Relaxed structures from a DFT study of these cases:
- solid Zr(C13H21)(Me)3 (C13H21 has SMILES CC(C)(C)c1cc[c-](C(C)(C)C)c1); molecular crystal, 4 formula units per primitive cell, hypothetical packing copied from the Hf analogue
- gaseous Zr(C13H21)(Me)3 (C13H21 has SMILES CC(C)(C)c1cc[c-](C(C)(C)C)c1); 4 formula units per primitive cell, hypothetical packing copied from the Hf analogue

They can include metastable forms, forms that only their symmetry keeps from distorting, and reference structures, such as a clean host or a free molecule. Many lattices were held, and may come from another functional.

The crystal (ZrC16H30), relaxed in rev-vdW-DF2 with the lattice free:
{"group": "P2_1/c", "cell": {"a": 13.226, "b": 9.356, "c": 15.812, "beta": 122.0}, "sites": [["C", "4e", 0.0175, 0.0917, 0.7425], ["C", "4e", 0.0836, 0.1175, 0.4174], ["C", "4e", 0.1007, 0.0417, 0.2021], ["C", "4e", 0.1077, 0.5378, 0.7906], ["C", "4e", 0.1419, 0.7007, 0.0283], ["C", "4e", 0.1508, 0.0662, 0.3771], ["C", "4e", 0.1511, 0.2254, 0.4893], ["C", "4e", 0.1938, 0.6648, 0.818], ["C", "4e", 0.2613, 0.2418, 0.495], ["C", "4e", 0.2618, 0.141, 0.4273], ["C", "4e", 0.2897, 0.0748, 0.7061], ["C", "4e", 0.3342, 0.0676, 0.128], ["C", "4e", 0.3473, 0.0348, 0.9772], ["C", "4e", 0.3559, 0.1452, 0.0534], ["C", "4e", 0.4309, 0.6013, 0.0911], ["C", "4e", 0.4816, 0.2111, 0.1094], ["H", "4e", 0.0049, 0.5814, 0.1034], ["H", "4e", 0.0186, 0.1457, 0.6811], ["H", "4e", 0.0359, 0.1297, 0.1764], ["H", "4e", 0.0443, 0.6918, 0.9813], ["H", "4e", 0.0492, 0.1677, 0.8046], ["H", "4e", 0.0719, 0.5329, 0.6392], ["H", "4e", 0.0815, 0.0023, 0.7681], ["H", "4e", 0.1223, 0.2142, 0.0317], ["H", "4e", 0.161, 0.7361, 0.7529], ["H", "4e", 0.165, 0.7402, 0.1028], ["H", "4e", 0.1698, 0.7147, 0.4959], ["H", "4e", 0.1881, 0.0862, 0.2229], ["H", "4e", 0.2014, 0.7285, 0.8797], ["H", "4e", 0.2295, 0.1554, 0.7069], ["H", "4e", 0.2467, 0.0139, 0.0899], ["H", "4e", 0.2574, 0.5127, 0.4353], ["H", "4e", 0.2838, 0.6281, 0.84], ["H", "4e", 0.2839, 0.5221, 0.244], ["H", "4e", 0.3334, 0.1281, 0.4129], ["H", "4e", 0.3385, 0.1415, 0.1839], ["H", "4e", 0.3645, 0.0845, 0.9229], ["H", "4e", 0.382, 0.1161, 0.753], ["H", "4e", 0.403, 0.5153, 0.6677], ["H", "4e", 0.4127, 0.5517, 0.5161], ["H", "4e", 0.418, 0.6682, 0.0286], ["H", "4e", 0.4508, 0.6261, 0.3553], ["H", "4e", 0.4559, 0.6743, 0.1549], ["H", "4e", 0.4929, 0.0294, 0.3865], ["H", "4e", 0.4934, 0.215, 0.6684], ["H", "4e", 0.4991, 0.2292, 0.5585], ["Zr", "4e", 0.2581, 0.5072, 0.0603]]}

A free molecule (16 C, 30 H and 1 Zr atoms), relaxed in rev-vdW-DF2:
47
pbc="F F F"
H 0.313 3.964 -1.02
H -0.604 3.009 -2.214
H 0.925 3.795 -2.681
H 0.431 0.807 -3.131
H 1.964 0.205 -2.454
H 1.954 1.66 -3.482
H 3.214 1.589 -0.692
H 2.491 3.087 -0.055
H 3.117 3.039 -1.727
H 2.615 -1.119 2.29
H 2.016 -1.941 3.756
H 1.768 -0.184 3.547
H -0.695 -0.596 4.002
H -0.435 -2.354 4.088
H -1.644 -1.691 2.96
H -0.42 -3.04 1.105
H 0.795 -3.582 2.289
H 1.31 -2.75 0.8
H -3.639 -0.794 1.02
H -2.727 -2.322 1.082
H -3.631 -1.887 -0.387
H 0.74 -2.241 -1.887
H -0.607 -1.792 -2.966
H -0.869 -2.976 -1.662
H -3.188 0.116 -2.592
H -1.922 1.319 -2.927
H -3.107 1.614 -1.631
H -1.201 2.568 0.254
H -1.596 0.779 2.224
H 1.828 -0.542 -0.125
C 0.407 3.266 -1.866
C 1.397 1.116 -2.703
C 2.591 2.458 -0.953
C 1.793 -1.151 3.021
C -0.652 -1.519 3.403
C 0.536 -2.776 1.583
C 1.204 2.016 -1.468
C 0.441 -1.432 2.328
C -3.002 -1.476 0.431
C -0.339 -2.034 -1.916
C -2.49 0.837 -2.115
C -0.601 1.678 0.429
C -0.811 0.729 1.473
C 0.974 0.034 0.226
C 0.519 1.261 -0.34
C 0.176 -0.287 1.365
Zr -1.34 -0.454 -0.681

A free molecule (16 C, 30 H and 1 Zr atoms), relaxed in rev-vdW-DF2:
47
pbc="F F F"
H 2.939 2.654 -0.198
H 3.645 2.32 -1.805
H 3.455 1.001 -0.619
H 0.987 3.729 -1.413
H -0.001 2.789 -2.563
H 1.657 3.276 -2.997
H 2.387 0.931 -3.484
H 0.729 0.368 -3.164
H 2.102 -0.378 -2.31
H 2.271 -1.192 2.601
H 1.463 -1.743 4.094
H 1.493 -0.005 3.678
H -1.029 -0.011 3.972
H -1.038 -1.764 4.27
H -2.06 -1.078 2.982
H 0.839 -2.79 1.198
H -0.931 -2.796 1.387
H 0.108 -3.359 2.719
H -3.762 -0.151 0.849
H -3.102 -1.788 1.093
H -3.855 -1.357 -0.46
H 0.493 -2.55 -1.541
H -0.655 -2.011 -2.795
H -1.232 -2.987 -1.422
H -2.962 0.26 -2.838
H -1.526 1.254 -3.177
H -2.747 1.825 -2.013
H -0.809 2.727 -0.123
H -1.59 1.263 1.994
H 1.728 -0.811 0.076
C 2.991 1.917 -1.015
C 1.017 2.93 -2.17
C 1.704 0.573 -2.696
C 1.408 -1.022 3.262
C -1.084 -0.996 3.482
C 0.02 -2.614 1.911
C 1.584 1.63 -1.583
C 0.077 -1.191 2.497
C -3.21 -0.972 0.359
C -0.528 -2.176 -1.704
C -2.208 0.931 -2.374
C -0.363 1.787 0.194
C -0.778 1.011 1.317
C 0.952 -0.08 0.295
C 0.725 1.124 -0.435
C 0.048 -0.143 1.397
Zr -1.351 -0.334 -0.728
